Relaxed surfaces of Zr3B3N (Cmcm)

Miller indices refer to the conventional cell with roughly a = 3.4 Å, b = 29.6 Å, c = 3.2 Å. A slab's termination, or an adsorbate's site, needn't be the most stable one. Unless it was free, the lattice is the bulk crystal's, which may come from another functional.

A (010) slab (6 B, 2 N and 6 Zr atoms), relaxed in PBEsol with the first 5 atoms held:
14
Lattice="3.1706 0 0 0 3.419 0 0 0 27.6806" pbc="T T F"
B 2.378 1.71 12.078
Zr 0.793 0 13.003
B 2.378 1.71 13.926
B 0.793 1.71 14.835
Zr 2.378 0 15.745
Zr 0.793 0 7.536
B 2.378 1.71 8.424
B 0.793 1.71 9.312
Zr 2.378 0 10.237
B 0.793 1.71 11.173
Zr 0.793 1.71 17.881
N 2.378 0 17.98
Zr 2.378 0 20.045
N 0.793 1.71 20.16
